Relaxed structures from a DFT study of gaseous ZnEt(NMe2); name: (dimethylamido)(ethyl)zinc

They can include metastable forms and fragments. An ion may have rearranged or come apart. Learned potentials proposed many of the starting structures.

The neutral form of ZnEt(NMe2) (4 C, 11 H, 1 N and 1 Zn atoms, singlet), relaxed in ωB97X-D3(BJ):
17
pbc="F F F"
Zn -0.514 0.037 -0.003
C -1.814 -2.544 -0.566
C -2.091 -1.064 -0.258
H -1.222 -2.669 -1.488
H -1.25 -3.034 0.245
H -2.748 -3.118 -0.702
H -2.718 -0.978 0.647
H -2.691 -0.616 -1.07
C 1.62 1.241 1.515
N 0.965 1.065 0.239
C 1.62 1.796 -0.822
H 2.674 0.891 1.495
H 1.642 2.306 1.83
H 1.105 0.677 2.31
H 1.105 1.649 -1.786
H 1.642 2.888 -0.625
H 2.674 1.474 -0.961

The anion of ZnEt(NMe2) (4 C, 11 H, 1 N and 1 Zn atoms, charge -1, doublet), relaxed in ωB97X-D3(BJ):
17
pbc="F F F"
Zn -0.499 -0.7 1.2
C -1.164 -1.951 -1.434
C -1.839 -1.284 -0.227
H -0.419 -1.283 -1.903
H -0.616 -2.863 -1.134
H -1.871 -2.255 -2.235
H -2.593 -1.964 0.208
H -2.392 -0.381 -0.559
C 1.778 1.219 1.732
N 0.73 0.749 0.877
C 0.67 1.495 -0.347
H 2.792 1.135 1.266
H 1.664 2.296 2.012
H 1.803 0.639 2.67
H -0.149 1.128 -0.991
H 0.492 2.588 -0.185
H 1.612 1.431 -0.948
